Relaxed structures: K2SnH6

In K2SnH6, every K atom was replaced by Na, Rb, Ag or Cs. Each began in the structure of K2SnH6, and the atoms and the lattice relaxed within its symmetry.

K2SnH6 (Fm-3m), relaxed in r2SCAN:
{"group": "Fm-3m", "cell": {"a": 8.217}, "sites": [["H", "24e", 0, 0, 0.2275], ["K", "8c", 0.25, 0.25, 0.25], ["Sn", "4a", 0, 0, 0]]}

K2SnH6 (Fm-3m), relaxed in PBEsol:
{"group": "Fm-3m", "cell": {"a": 8.097}, "sites": [["H", "24e", 0, 0, 0.2321], ["K", "8c", 0.25, 0.25, 0.25], ["Sn", "4a", 0, 0, 0]]}

K2SnH6 (Fm-3m), relaxed in r2SCAN+SOC:
{"group": "Fm-3m", "cell": {"a": 8.215}, "sites": [["H", "24e", 0, 0, 0.2274], ["K", "8c", 0.25, 0.25, 0.25], ["Sn", "4a", 0, 0, 0]]}

Na2SnH6 (Fm-3m), unstable to distortion according to a learned potential, relaxed in PBEsol:
{"group": "Fm-3m", "cell": {"a": 7.515}, "sites": [["H", "24e", 0, 0, 0.2506], ["Na", "8c", 0.25, 0.25, 0.25], ["Sn", "4a", 0, 0, 0]]}

Na2SnH6 (Fm-3m), unstable to distortion according to a learned potential, relaxed in r2SCAN+SOC:
{"group": "Fm-3m", "cell": {"a": 7.6}, "sites": [["H", "24e", 0, 0, 0.2457], ["Na", "8c", 0.25, 0.25, 0.25], ["Sn", "4a", 0, 0, 0]]}

Rb2SnH6 (Fm-3m), relaxed in PBEsol:
{"group": "Fm-3m", "cell": {"a": 8.403}, "sites": [["H", "24e", 0, 0, 0.2236], ["Rb", "8c", 0.25, 0.25, 0.25], ["Sn", "4a", 0, 0, 0]]}

Rb2SnH6 (Fm-3m), relaxed in r2SCAN+SOC:
{"group": "Fm-3m", "cell": {"a": 8.546}, "sites": [["H", "24e", 0, 0, 0.2188], ["Rb", "8c", 0.25, 0.25, 0.25], ["Sn", "4a", 0, 0, 0]]}

Ag2SnH6 (Fm-3m), unstable to distortion according to a learned potential, relaxed in PBEsol:
{"group": "Fm-3m", "cell": {"a": 7.13}, "sites": [["Ag", "8c", 0.25, 0.25, 0.25], ["H", "24e", 0, 0, 0.2716], ["Sn", "4a", 0, 0, 0]]}

Ag2SnH6 (Fm-3m), unstable to distortion according to a learned potential, relaxed in r2SCAN+SOC:
{"group": "Fm-3m", "cell": {"a": 7.345}, "sites": [["Ag", "8c", 0.25, 0.25, 0.25], ["H", "24e", 0, 0, 0.2569], ["Sn", "4a", 0, 0, 0]]}

Cs2SnH6 (Fm-3m), relaxed in PBEsol:
{"group": "Fm-3m", "cell": {"a": 8.746}, "sites": [["Cs", "8c", 0.25, 0.25, 0.25], ["H", "24e", 0, 0, 0.2146], ["Sn", "4a", 0, 0, 0]]}

Cs2SnH6 (Fm-3m), relaxed in r2SCAN+SOC:
{"group": "Fm-3m", "cell": {"a": 8.943}, "sites": [["Cs", "8c", 0.25, 0.25, 0.25], ["H", "24e", 0, 0, 0.2091], ["Sn", "4a", 0, 0, 0]]}

Rb2SnH6 (Fm-3m), held on the lattice of K2SnH6, relaxed in r2SCAN:
{"group": "Fm-3m", "cell": {"a": 8.217}, "sites": [["H", "24e", 0, 0, 0.2264], ["Rb", "8c", 0.25, 0.25, 0.25], ["Sn", "4a", 0, 0, 0]]}

Rb2SnH6 (Fm-3m), held on the lattice of K2SnH6, relaxed in PBEsol:
{"group": "Fm-3m", "cell": {"a": 8.097}, "sites": [["H", "24e", 0, 0, 0.2311], ["Rb", "8c", 0.25, 0.25, 0.25], ["Sn", "4a", 0, 0, 0]]}

Rb2SnH6 (Fm-3m), held on the lattice of K2SnH6, relaxed in r2SCAN+SOC:
{"group": "Fm-3m", "cell": {"a": 8.216}, "sites": [["H", "24e", 0, 0, 0.2264], ["Rb", "8c", 0.25, 0.25, 0.25], ["Sn", "4a", 0, 0, 0]]}
